Relaxed surfaces of PtPd3Sb4 (P2/m)

Miller indices refer to the conventional cell with roughly a = 7.1 Å, b = 4.1 Å, c = 5.6 Å, beta = 90.1°. A slab's termination, or an adsorbate's site, needn't be the most stable one. Unless it was free, the lattice is the bulk crystal's, which may come from another functional.

A (110) slab with H added as an adsorbate (1 H, 6 Pd, 2 Pt and 8 Sb atoms), relaxed in RPBE with the first 8 atoms held:
17
Lattice="5.7181 0 0 0.003 8.3814 0 0 0 20.3182" pbc="T T F"
Sb 4.343 4.225 6.041
Sb 4.328 8.375 6.054
Pd 2.907 2.107 7.232
Pd 5.697 2.108 7.187
Pd 2.846 6.3 7.173
Pt 5.665 6.299 7.244
Sb 1.416 0.017 8.159
Sb 1.425 4.198 8.151
Sb 4.338 2.09 9.646
Sb 4.317 6.298 9.658
Pd 0.064 -0.001 10.626
Pd 2.837 0.009 10.594
Pt 0.082 4.199 10.75
Pd 2.91 4.186 10.799
H 4.519 4.189 11.837
Sb 1.437 2.07 11.868
Sb 1.432 6.32 11.874

A (110) slab with H added as an adsorbate (1 H, 6 Pd, 2 Pt and 8 Sb atoms), relaxed in RPBE with the first 8 atoms held:
17
Lattice="5.7181 0 0 0.003 8.3814 0 0 0 20.3182" pbc="T T F"
Sb 4.343 4.225 6.041
Sb 4.328 8.375 6.054
Pd 2.907 2.107 7.232
Pd 5.697 2.108 7.187
Pd 2.846 6.3 7.173
Pt 5.665 6.299 7.244
Sb 1.416 0.017 8.159
Sb 1.425 4.198 8.151
Sb 4.327 2.126 9.634
Sb 4.302 6.282 9.649
Pt 0.09 4.208 10.592
Pd 2.824 0.023 10.696
Pd 2.881 4.194 10.663
Pd 5.711 0.011 10.792
H 4.246 0.029 11.755
Sb 1.399 2.162 11.865
Sb 1.393 6.247 11.869

A (110) slab with CO added as an adsorbate (1 C, 1 O, 6 Pd, 2 Pt and 8 Sb atoms), relaxed in RPBE with the first 8 atoms held:
18
Lattice="5.7181 0 0 0.003 8.3814 0 0 0 20.3182" pbc="T T F"
Sb 4.343 4.225 6.041
Sb 4.328 8.375 6.054
Pd 2.907 2.107 7.232
Pd 5.697 2.108 7.187
Pd 2.846 6.3 7.173
Pt 5.665 6.299 7.244
Sb 1.416 0.017 8.159
Sb 1.425 4.198 8.151
Sb 4.328 2.108 9.634
Sb 4.304 6.301 9.642
Pd 0.046 0.007 10.586
Pd 2.829 0.021 10.57
Pd 2.859 4.199 10.879
Pt 0.017 4.207 10.955
Sb 1.426 2.007 11.905
Sb 1.421 6.398 11.912
C 4.333 4.205 12.396
O 4.248 4.205 13.57

A (110) slab with CO added as an adsorbate (1 C, 1 O, 6 Pd, 2 Pt and 8 Sb atoms), relaxed in RPBE with the first 8 atoms held:
18
Lattice="5.7181 0 0 0.003 8.3814 0 0 0 20.3182" pbc="T T F"
Sb 4.343 4.225 6.041
Sb 4.328 8.375 6.054
Pd 2.907 2.107 7.232
Pd 5.697 2.108 7.187
Pd 2.846 6.3 7.173
Pt 5.665 6.299 7.244
Sb 1.416 0.017 8.159
Sb 1.425 4.198 8.151
Sb 4.396 2.211 9.69
Sb 4.41 6.245 9.718
Pd 2.913 0.033 10.479
Pd 2.684 4.233 10.539
Pd 0.092 0.051 10.592
Pt 5.674 4.22 11.309
Sb 1.566 2.023 11.839
Sb 1.53 6.435 11.844
C 4.772 4.204 12.96
O 4.339 4.199 14.036

A (110) slab (6 Pd, 2 Pt and 8 Sb atoms), relaxed in RPBE with the first 8 atoms held:
16
Lattice="5.7181 0 0 0.003 8.3814 0 0 0 20.3182" pbc="T T F"
Sb 4.343 4.225 6.041
Sb 4.328 8.375 6.054
Pd 2.907 2.107 7.232
Pd 5.697 2.108 7.187
Pd 2.846 6.3 7.173
Pt 5.665 6.299 7.244
Sb 1.416 0.017 8.159
Sb 1.425 4.198 8.151
Sb 4.304 2.102 9.666
Sb 4.3 6.301 9.676
Pd 0.031 0.013 10.631
Pd 2.816 0.01 10.594
Pt 0.06 4.198 10.587
Pd 2.873 4.2 10.637
Sb 1.397 2.127 11.79
Sb 1.378 6.274 11.797
